Relaxed structures: Ag4CaSb2

In Ag4CaSb2, every Sb atom was replaced by P, As or Bi. Each began in the structure of Ag4CaSb2, and the atoms and the lattice relaxed within its symmetry.

Ag4CaSb2 (R-3m), relaxed in TM (VASP):
{"group": "R-3m", "cell": {"a": 4.672, "c": 23.74}, "sites": [["Ag", "6c", 0, 0, 0.1423], ["Ag", "6c", 0, 0, 0.4359], ["Ca", "3a", 0, 0, 0], ["Sb", "6c", 0, 0, 0.2607]]}

Ag4CaSb2 (R-3m), relaxed in r2SCAN+D3(BJ) (our DFT code):
{"group": "R-3m", "cell": {"a": 4.684, "c": 24.004}, "sites": [["Ag", "6c", 0, 0, 0.1428], ["Ag", "6c", 0, 0, 0.434], ["Ca", "3a", 0, 0, 0], ["Sb", "6c", 0, 0, 0.2607]]}

Ag4CaSb2 (R-3m), relaxed in HSE12s+SOC (our DFT code):
{"group": "R-3m", "cell": {"a": 4.759, "c": 24.4}, "sites": [["Ag", "6c", 0, 0, 0.1416], ["Ag", "6c", 0, 0, 0.4298], ["Ca", "3a", 0, 0, 0], ["Sb", "6c", 0, 0, 0.2585]]}

Ag4CaSb2 (R-3m), relaxed in LDA (CP2K):
{"group": "R-3m", "cell": {"a": 4.624, "c": 23.613}, "sites": [["Ag", "6c", 0, 0, 0.1432], ["Ag", "6c", 0, 0, 0.4363], ["Ca", "3a", 0, 0, 0], ["Sb", "6c", 0, 0, 0.2622]]}

Ag4CaP2 (R-3m), unstable to distortion according to a learned potential, relaxed in TM (VASP):
{"group": "R-3m", "cell": {"a": 4.422, "c": 22.481}, "sites": [["Ag", "6c", 0, 0, 0.1453], ["Ag", "6c", 0, 0, 0.4259], ["Ca", "3a", 0, 0, 0], ["P", "6c", 0, 0, 0.2605]]}

Ag4CaP2 (R-3m), unstable to distortion according to a learned potential, relaxed in r2SCAN+D3(BJ) (our DFT code):
{"group": "R-3m", "cell": {"a": 4.409, "c": 22.844}, "sites": [["Ag", "6c", 0, 0, 0.1453], ["Ag", "6c", 0, 0, 0.4224], ["Ca", "3a", 0, 0, 0], ["P", "6c", 0, 0, 0.2599]]}

Ag4CaP2 (R-3m), unstable to distortion according to a learned potential, relaxed in HSE06 (our DFT code):
{"group": "R-3m", "cell": {"a": 4.457, "c": 23.169}, "sites": [["Ag", "6c", 0, 0, 0.1447], ["Ag", "6c", 0, 0, 0.4215], ["Ca", "3a", 0, 0, 0], ["P", "6c", 0, 0, 0.2582]]}

Ag4CaP2 (R-3m), unstable to distortion according to a learned potential, relaxed in HSE12s+SOC (our DFT code):
{"group": "R-3m", "cell": {"a": 4.463, "c": 23.194}, "sites": [["Ag", "6c", 0, 0, 0.1444], ["Ag", "6c", 0, 0, 0.4215], ["Ca", "3a", 0, 0, 0], ["P", "6c", 0, 0, 0.2582]]}

Ag4CaP2 (R-3m), unstable to distortion according to a learned potential, relaxed in LDA (CP2K):
{"group": "R-3m", "cell": {"a": 4.358, "c": 22.516}, "sites": [["Ag", "6c", 0, 0, 0.1456], ["Ag", "6c", 0, 0, 0.4231], ["Ca", "3a", 0, 0, 0], ["P", "6c", 0, 0, 0.2604]]}

Ag4CaAs2 (R-3m), relaxed in r2SCAN (our DFT code):
{"group": "R-3m", "cell": {"a": 4.543, "c": 23.351}, "sites": [["Ag", "6c", 0, 0, 0.1455], ["Ag", "6c", 0, 0, 0.4274], ["As", "6c", 0, 0, 0.2612], ["Ca", "3a", 0, 0, 0]]}

Ag4CaAs2 (R-3m), relaxed in PBEsol (our DFT code):
{"group": "R-3m", "cell": {"a": 4.493, "c": 22.873}, "sites": [["Ag", "6c", 0, 0, 0.1453], ["Ag", "6c", 0, 0, 0.4276], ["As", "6c", 0, 0, 0.2621], ["Ca", "3a", 0, 0, 0]]}

Ag4CaAs2 (R-3m), relaxed in TM (VASP):
{"group": "R-3m", "cell": {"a": 4.518, "c": 22.7}, "sites": [["Ag", "6c", 0, 0, 0.1449], ["Ag", "6c", 0, 0, 0.43], ["As", "6c", 0, 0, 0.2625], ["Ca", "3a", 0, 0, 0]]}

Ag4CaAs2 (R-3m), relaxed in r2SCAN+D3(BJ) (our DFT code):
{"group": "R-3m", "cell": {"a": 4.514, "c": 22.999}, "sites": [["Ag", "6c", 0, 0, 0.1452], ["Ag", "6c", 0, 0, 0.4272], ["As", "6c", 0, 0, 0.2622], ["Ca", "3a", 0, 0, 0]]}

Ag4CaAs2 (R-3m), relaxed in HSE06 (our DFT code):
{"group": "R-3m", "cell": {"a": 4.567, "c": 23.391}, "sites": [["Ag", "6c", 0, 0, 0.1442], ["Ag", "6c", 0, 0, 0.425], ["As", "6c", 0, 0, 0.26], ["Ca", "3a", 0, 0, 0]]}

Ag4CaAs2 (R-3m), relaxed in HSE12s+SOC (our DFT code):
{"group": "R-3m", "cell": {"a": 4.573, "c": 23.448}, "sites": [["Ag", "6c", 0, 0, 0.144], ["Ag", "6c", 0, 0, 0.4249], ["As", "6c", 0, 0, 0.2598], ["Ca", "3a", 0, 0, 0]]}

Ag4CaAs2 (R-3m), relaxed in LDA (CP2K):
{"group": "R-3m", "cell": {"a": 4.46, "c": 22.621}, "sites": [["Ag", "6c", 0, 0, 0.1456], ["Ag", "6c", 0, 0, 0.4281], ["As", "6c", 0, 0, 0.2632], ["Ca", "3a", 0, 0, 0]]}

Ag4CaBi2 (R-3m), relaxed in r2SCAN (our DFT code) (doubtful: two programs disagree under PBEsol):
{"group": "R-3m", "cell": {"a": 4.803, "c": 24.596}, "sites": [["Ag", "6c", 0, 0, 0.143], ["Ag", "6c", 0, 0, 0.4401], ["Bi", "6c", 0, 0, 0.2625], ["Ca", "3a", 0, 0, 0]]}

Ag4CaBi2 (R-3m), relaxed in PBEsol (our DFT code) (doubtful: two programs disagree under PBEsol):
{"group": "R-3m", "cell": {"a": 4.751, "c": 24.004}, "sites": [["Ag", "6c", 0, 0, 0.1424], ["Ag", "6c", 0, 0, 0.4398], ["Bi", "6c", 0, 0, 0.2635], ["Ca", "3a", 0, 0, 0]]}

Ag4CaBi2 (R-3m), relaxed in TM (VASP):
{"group": "R-3m", "cell": {"a": 4.765, "c": 23.934}, "sites": [["Ag", "6c", 0, 0, 0.1423], ["Ag", "6c", 0, 0, 0.4401], ["Bi", "6c", 0, 0, 0.2639], ["Ca", "3a", 0, 0, 0]]}

Ag4CaBi2 (R-3m), relaxed in r2SCAN+D3(BJ) (our DFT code):
{"group": "R-3m", "cell": {"a": 4.769, "c": 24.198}, "sites": [["Ag", "6c", 0, 0, 0.1428], ["Ag", "6c", 0, 0, 0.4395], ["Bi", "6c", 0, 0, 0.2637], ["Ca", "3a", 0, 0, 0]]}

Ag4CaBi2 (R-3m), relaxed in HSE06 (our DFT code):
{"group": "R-3m", "cell": {"a": 4.845, "c": 24.436}, "sites": [["Ag", "6c", 0, 0, 0.1415], ["Ag", "6c", 0, 0, 0.4372], ["Bi", "6c", 0, 0, 0.2617], ["Ca", "3a", 0, 0, 0]]}

Ag4CaBi2 (R-3m), relaxed in LDA (CP2K):
{"group": "R-3m", "cell": {"a": 4.7, "c": 23.869}, "sites": [["Ag", "6c", 0, 0, 0.1433], ["Ag", "6c", 0, 0, 0.4406], ["Bi", "6c", 0, 0, 0.2648], ["Ca", "3a", 0, 0, 0]]}

Ag4CaAs2 (R-3m), held on the lattice of Ag4CaSb2, relaxed in r2SCAN (our DFT code):
{"group": "R-3m", "cell": {"a": 4.717, "c": 24.374}, "sites": [["Ag", "6c", 0, 0, 0.147], ["Ag", "6c", 0, 0, 0.4285], ["As", "6c", 0, 0, 0.2578], ["Ca", "3a", 0, 0, 0]]}

Ag4CaAs2 (R-3m), held on the lattice of Ag4CaSb2, relaxed in PBEsol (our DFT code):
{"group": "R-3m", "cell": {"a": 4.658, "c": 23.829}, "sites": [["Ag", "6c", 0, 0, 0.1459], ["Ag", "6c", 0, 0, 0.4296], ["As", "6c", 0, 0, 0.258], ["Ca", "3a", 0, 0, 0]]}

Ag4CaAs2 (R-3m), held on the lattice of Ag4CaSb2, relaxed in TM (VASP):
{"group": "R-3m", "cell": {"a": 4.672, "c": 23.739}, "sites": [["Ag", "6c", 0, 0, 0.1455], ["Ag", "6c", 0, 0, 0.433], ["As", "6c", 0, 0, 0.2585], ["Ca", "3a", 0, 0, 0]]}

Ag4CaAs2 (R-3m), held on the lattice of Ag4CaSb2, relaxed in r2SCAN+D3(BJ) (our DFT code):
{"group": "R-3m", "cell": {"a": 4.684, "c": 24.004}, "sites": [["Ag", "6c", 0, 0, 0.1464], ["Ag", "6c", 0, 0, 0.4284], ["As", "6c", 0, 0, 0.2588], ["Ca", "3a", 0, 0, 0]]}

Ag4CaAs2 (R-3m), held on the lattice of Ag4CaSb2, relaxed in HSE06 (our DFT code):
{"group": "R-3m", "cell": {"a": 4.747, "c": 24.346}, "sites": [["Ag", "6c", 0, 0, 0.1455], ["Ag", "6c", 0, 0, 0.4255], ["As", "6c", 0, 0, 0.257], ["Ca", "3a", 0, 0, 0]]}

Ag4CaAs2 (R-3m), held on the lattice of Ag4CaSb2, relaxed in HSE12s+SOC (our DFT code):
{"group": "R-3m", "cell": {"a": 4.759, "c": 24.401}, "sites": [["Ag", "6c", 0, 0, 0.1452], ["Ag", "6c", 0, 0, 0.4253], ["As", "6c", 0, 0, 0.2569], ["Ca", "3a", 0, 0, 0]]}

Ag4CaAs2 (R-3m), held on the lattice of Ag4CaSb2, relaxed in LDA (CP2K):
{"group": "R-3m", "cell": {"a": 4.624, "c": 23.613}, "sites": [["Ag", "6c", 0, 0, 0.1463], ["Ag", "6c", 0, 0, 0.4307], ["As", "6c", 0, 0, 0.2589], ["Ca", "3a", 0, 0, 0]]}
